Relaxed structures: NaTaO3/La0.5Bi0.5AlO3 on Sr0.5Pb0.5GeO3(001)

Each layer is strained to the substrate's lattice, and an alloy is one ordered cell. In a superlattice, the layers' middles were held while the interfaces relaxed.

Bulk NaTaO3, strained in its (001) plane, started from a⁻a⁻c⁺ tilts (NaTaO3), relaxed in r2SCAN:
{"group": "Pnma", "cell": {"a": 5.404, "b": 7.828, "c": 5.404}, "sites": [["Na", "4c", 0.0259, 0.75, 0.5003], ["O", "4c", 0.0156, 0.25, 0.0625], ["O", "8d", 0.1988, 0.0321, 0.6984], ["Ta", "4a", 0, 0, 0]]}

Bulk NaTaO3, strained in its (001) plane, started from a⁻a⁻c⁻ tilts (NaTaO3), relaxed in r2SCAN:
{"group": "C2/c", "cell": {"a": 9.527, "b": 5.404, "c": 5.404, "beta": 123.98}, "sites": [["Na", "4e", 0, 0.241, 0.25], ["O", "4e", 0, 0.2093, 0.75], ["O", "8f", 0.2309, 0.4437, 0.2874], ["Ta", "4c", 0.25, 0.25, 0]]}

Bulk La0.5Bi0.5AlO3, strained in its (001) plane, started from a⁻a⁻c⁺ tilts (La0.5Bi0.5AlO3), relaxed in r2SCAN:
{"group": "P2_1/m", "cell": {"a": 5.404, "b": 7.517, "c": 5.404, "beta": 90.0}, "sites": [["Al", "2a", 0, 0, 0], ["Al", "2d", 0.5, 0, 0.5], ["Bi", "2e", 0.0011, 0.75, 0.4558], ["La", "2e", 0.4964, 0.25, 0.0139], ["O", "2e", 0.048, 0.75, 0.0206], ["O", "2e", 0.4445, 0.75, 0.5014], ["O", "4f", 0.2417, 0.0248, 0.2582], ["O", "4f", 0.2591, 0.0281, 0.7603]]}

Bulk La0.5Bi0.5AlO3, strained in its (001) plane, started from a⁻a⁻c⁻ tilts (La0.5Bi0.5AlO3), relaxed in r2SCAN:
{"group": "P2/c", "cell": {"a": 5.404, "b": 5.404, "c": 7.534, "beta": 90.34}, "sites": [["Al", "2c", 0, 0.5, 0], ["Al", "2d", 0.5, 0, 0], ["Bi", "2e", 0, 0.0206, 0.75], ["La", "2f", 0.5, 0.4982, 0.25], ["O", "2e", 0, 0.4561, 0.75], ["O", "2f", 0.5, 0.0312, 0.75], ["O", "4g", 0.2172, 0.2178, 0.0157], ["O", "4g", 0.2821, 0.2833, 0.4857]]}

A superlattice of the two layers (11 Al, 6 Bi, 5 La, 13 Na, 72 O and 13 Ta atoms), relaxed in r2SCAN:
120
Lattice="5.404 0 0 0 5.404 0 0 0 46.1113" pbc="T T T"
O 3.995 1.262 0.274
O 4.18 3.991 0.257
O 0.276 0.132 1.886
Bi 5.366 2.431 1.904
O 2.411 2.714 1.916
La 2.705 5.348 1.903
O 4.051 1.35 3.558
O 4.037 4.068 3.59
Al 2.696 2.709 3.794
Al 0.003 5.396 3.765
O 1.362 1.343 3.965
O 1.352 4.061 3.993
La 2.691 0.063 5.644
O 5.145 5.294 5.646
O 2.999 2.698 5.652
Bi 0.007 2.933 5.663
O 1.306 1.395 7.331
O 1.4 4.109 7.306
Al 0 0 7.517
Al 2.702 2.702 7.517
O 4.004 1.295 7.728
O 4.098 4.009 7.703
O 0.259 0.111 9.396
Bi 0.006 2.463 9.396
O 2.402 2.71 9.396
La 2.722 5.329 9.396
O 4.004 1.295 11.064
O 4.098 4.009 11.089
Al 0 0 11.275
Al 2.702 2.702 11.275
O 1.306 1.395 11.462
O 1.4 4.109 11.486
La 2.682 0.075 13.155
O 3.002 2.694 13.155
Bi 5.398 2.941 13.155
O 5.145 5.293 13.155
O 1.398 4.106 14.815
O 1.294 1.402 14.853
Al 2.707 2.702 15.031
Al 5.398 5.394 15.032
O 3.988 1.277 15.233
O 4.095 4.006 15.207
Bi 0.023 2.449 16.85
O 0.258 0.102 16.908
O 2.421 2.73 16.906
La 2.725 5.314 16.949
O 3.989 1.293 18.555
O 4.19 3.927 18.621
Al 0.004 0.029 18.808
Al 2.699 2.695 18.792
O 1.205 1.505 18.921
O 1.43 4.152 18.997
Bi 0.005 2.895 20.325
Na 2.698 0.11 20.555
O 2.973 2.631 20.678
O 5.116 5.356 20.683
O 1.052 1.659 22.431
O 1.637 4.349 22.39
Ta 5.402 0.017 22.636
Ta 2.71 2.711 22.63
O 3.766 1.076 22.889
O 4.349 3.769 22.859
O 0.334 0.08 24.592
Na 0.013 2.576 24.603
O 2.377 2.809 24.591
Na 2.691 5.275 24.602
O 3.776 1.081 26.293
O 4.337 3.781 26.301
Ta 5.403 0.006 26.55
Ta 2.705 2.71 26.547
O 1.074 1.635 26.788
O 1.632 4.338 26.801
Na 2.704 0.145 28.506
O 3.042 2.618 28.501
Na -0.001 2.844 28.503
O 5.064 5.325 28.5
O 1.072 1.628 30.205
O 1.63 4.33 30.205
Ta 0 0 30.456
Ta 2.702 2.702 30.456
O 3.774 1.074 30.707
O 4.332 3.776 30.707
O 0.338 0.084 32.413
Na 0.002 2.562 32.413
O 2.364 2.786 32.413
Na 2.7 5.264 32.413
O 3.774 1.074 34.119
O 4.332 3.776 34.119
Ta 0 0 34.37
Ta 2.702 2.702 34.37
O 1.072 1.628 34.621
O 1.63 4.33 34.621
Na 2.704 0.14 36.327
O 3.04 2.618 36.327
Na 5.402 2.842 36.327
O 5.066 5.32 36.327
O 1.067 1.631 38.022
O 1.623 4.331 38.021
Ta 2.694 2.705 38.243
Ta 5.401 0.002 38.321
O 3.765 1.087 38.537
O 4.314 3.781 38.538
O 0.331 0.09 40.24
Na 5.378 2.55 40.233
O 2.323 2.8 40.215
Na 2.687 5.274 40.226
O 3.765 1.09 41.924
O 4.309 3.788 41.932
Ta 2.674 2.708 42.098
Ta 5.377 0.001 42.277
O 1.072 1.633 42.442
O 1.617 4.326 42.446
Na 2.671 0.131 44.134
O 3.053 2.622 44.108
Na 5.399 2.818 44.167
O 5.07 5.352 44.165
O 1.197 1.479 45.926
Ta 2.671 2.747 45.947
O 1.481 4.258 45.906
Al 5.389 5.399 45.997
